Relaxed structures from a DFT study of gaseous AuMe(N2); name: (dinitrogen)(methyl)gold

They can include metastable forms and fragments. An ion may have rearranged or come apart. Learned potentials proposed many of the starting structures.

The neutral form of AuMe(N2) (1 Au, 1 C, 3 H and 2 N atoms, singlet), relaxed in ωB97X-D3(BJ):
7
pbc="F F F"
Au 0.116 -0.357 0.423
C -0.3 0.919 -1.092
H -1.35 1.217 -1.06
H -0.102 0.443 -2.055
H 0.319 1.816 -1.014
N 0.546 -1.676 1.99
N 0.771 -2.363 2.808

The cation of AuMe(N2) (1 Au, 1 C, 3 H and 2 N atoms, charge +1, doublet), relaxed in ωB97X-D3(BJ):
7
pbc="F F F"
Au -0.329 0.359 0.134
C 1.012 -1.107 -0.41
H 0.38 -1.964 -0.649
H 1.534 -0.678 -1.266
H 1.631 -1.237 0.478
N -1.76 1.926 0.713
N -2.467 2.702 1.001

The anion of AuMe(N2) (1 Au, 1 C, 3 H and 2 N atoms, charge -1, doublet), relaxed in ωB97X-D3(BJ):
7
pbc="F F F"
Au -0.034 -0.372 0.533
C -0.244 0.87 -1.104
H -1.297 1.118 -1.297
H 0.156 0.405 -2.015
H 0.293 1.818 -0.959
N 0.098 -1.624 2.226
N 1.027 -2.215 2.617
